Relaxed crystal structures

Zr5FeSb3 (P63/mcm), relaxed in r2SCAN:
{"group": "P6_3/mcm", "cell": {"a": 8.648, "c": 5.8}, "sites": [["Zr", "4d", "1/3", "2/3", 0], ["Zr", "6g", 0.2629, 0, 0.25], ["Sb", "6g", 0.6153, 0, 0.25], ["Fe", "2b", 0, 0, 0]]}

Zr5FeSn3 (P63/mcm), relaxed in r2SCAN:
{"group": "P6_3/mcm", "cell": {"a": 8.67, "c": 5.869}, "sites": [["Zr", "4d", "1/3", "2/3", 0], ["Zr", "6g", 0.2581, 0, 0.25], ["Sn", "6g", 0.6121, 0, 0.25], ["Fe", "2b", 0, 0, 0]]}

Zr5FePt3 (P63/mcm), relaxed in r2SCAN:
{"group": "P6_3/mcm", "cell": {"a": 8.521, "c": 5.353}, "sites": [["Zr", "4d", "1/3", "2/3", 0], ["Zr", "6g", 0.2683, 0, 0.25], ["Pt", "6g", 0.5976, 0, 0.25], ["Fe", "2b", 0, 0, 0]]}

ZrFeSb (Pnma), relaxed in r2SCAN:
{"group": "Pnma", "cell": {"a": 6.903, "b": 4.376, "c": 7.379}, "sites": [["Zr", "4c", -0.0072, 0.25, 0.7202], ["Fe", "4c", 0.1463, 0.25, 0.0723], ["Sb", "4c", 0.7687, 0.25, 0.0949]]}

ZrFeAs (Pnma), relaxed in r2SCAN:
{"group": "Pnma", "cell": {"a": 6.6, "b": 3.711, "c": 7.846}, "sites": [["Zr", "4c", 0.0387, 0.25, 0.6695], ["Fe", "4c", 0.1279, 0.25, 0.0584], ["As", "4c", 0.7617, 0.25, 0.1319]]}

Zr2FeSb2 (Pmc21), relaxed in r2SCAN:
{"group": "Pmc2_1", "cell": {"a": 4.253, "b": 7.364, "c": 6.887}, "sites": [["Zr", "2a", 0, 0.4761, 0.9947], ["Zr", "2b", 0.5, 0.0232, -0.007], ["Fe", "2a", 0, 0.8275, 0.1379], ["Sb", "2a", 0, 0.8319, 0.7595], ["Sb", "2b", 0.5, 0.6527, 0.231]]}

ZrFeSb (Pnma), relaxed in PBE:
{"group": "Pnma", "cell": {"a": 6.863, "b": 4.324, "c": 7.419}, "sites": [["Zr", "4c", 0.9967, 0.25, 0.7173], ["Fe", "4c", 0.1446, 0.25, 0.0718], ["Sb", "4c", 0.769, 0.25, 0.0972]]}

ZrMnFe (Imma), relaxed in r2SCAN:
{"group": "Imma", "cell": {"a": 4.976, "b": 5.186, "c": 7.128}, "sites": [["Zr", "4e", 0, 0.25, 0.1235], ["Mn", "4b", 0, 0, 0.5], ["Fe", "4d", 0.25, 0.25, 0.75]]}

Zr3FeSb5 (P63/mcm), relaxed in r2SCAN:
{"group": "P6_3/mcm", "cell": {"a": 8.95, "c": 5.813}, "sites": [["Sb", "4d", "1/3", "2/3", 0], ["Sb", "6g", 0.2698, 0, 0.25], ["Zr", "6g", 0.6235, 0, 0.25], ["Fe", "2b", 0, 0, 0]]}

Zr3Fe2Ge3 (Cmcm), relaxed in r2SCAN:
{"group": "Cmcm", "cell": {"a": 3.805, "b": 10.606, "c": 13.42}, "sites": [["Zr", "8f", 0, 0.4276, 0.1178], ["Zr", "4c", 0, 0.1379, 0.25], ["Fe", "8f", 0, 0.2697, 0.5835], ["Ge", "8f", 0, 0.1055, 0.0442], ["Ge", "4c", 0, 0.8387, 0.25]]}

Zr2Re3Fe (P63/mmc), relaxed in r2SCAN:
{"group": "P6_3/mmc", "cell": {"a": 5.209, "c": 8.585}, "sites": [["Zr", "4f", "1/3", "2/3", 0.0653], ["Fe", "2a", 0, 0, 0], ["Re", "6h", 0.8311, 0.6622, 0.25]]}

Zr2FeOs3 (P63/mmc), relaxed in r2SCAN:
{"group": "P6_3/mmc", "cell": {"a": 5.241, "c": 8.22}, "sites": [["Zr", "4f", "1/3", "2/3", 0.0658], ["Fe", "2a", 0, 0, 0], ["Os", "6h", 0.8297, 0.6594, 0.25]]}

Zr2Mo3Fe (P63/mmc), relaxed in r2SCAN:
{"group": "P6_3/mmc", "cell": {"a": 5.244, "c": 8.8}, "sites": [["Zr", "4f", "1/3", "2/3", 0.0612], ["Fe", "2a", 0, 0, 0], ["Mo", "6h", 0.8318, 0.6636, 0.25]]}

Zr2V3Fe (P63/mmc), relaxed in r2SCAN:
{"group": "P6_3/mmc", "cell": {"a": 5.286, "c": 8.059}, "sites": [["Zr", "4f", "1/3", "2/3", 0.058], ["Fe", "2a", 0, 0, 0], ["V", "6h", 0.8323, 0.6646, 0.25]]}

Zr2FeAl3 (P63/mmc), relaxed in r2SCAN:
{"group": "P6_3/mmc", "cell": {"a": 5.265, "c": 8.487}, "sites": [["Zr", "4f", "1/3", "2/3", 0.0596], ["Fe", "2a", 0, 0, 0], ["Al", "6h", 0.8332, 0.6664, 0.25]]}

Zr2FeAl3 (Pmna), relaxed in PBE:
{"group": "Pmna", "cell": {"a": 5.267, "b": 5.212, "c": 7.363}, "sites": [["Zr", "4h", 0, 0.2439, 0.1282], ["Fe", "2b", 0.5, 0, 0], ["Al", "2c", 0.5, 0.5, 0], ["Al", "4g", 0.25, 0.7729, 0.25]]}

Zr2FeAl3 (Pmna), relaxed in r2SCAN:
{"group": "Pmna", "cell": {"a": 5.27, "b": 5.224, "c": 7.39}, "sites": [["Zr", "4h", 0, 0.2458, 0.1272], ["Fe", "2b", 0.5, 0, 0], ["Al", "2c", 0.5, 0.5, 0], ["Al", "4g", 0.25, 0.7693, 0.25]]}
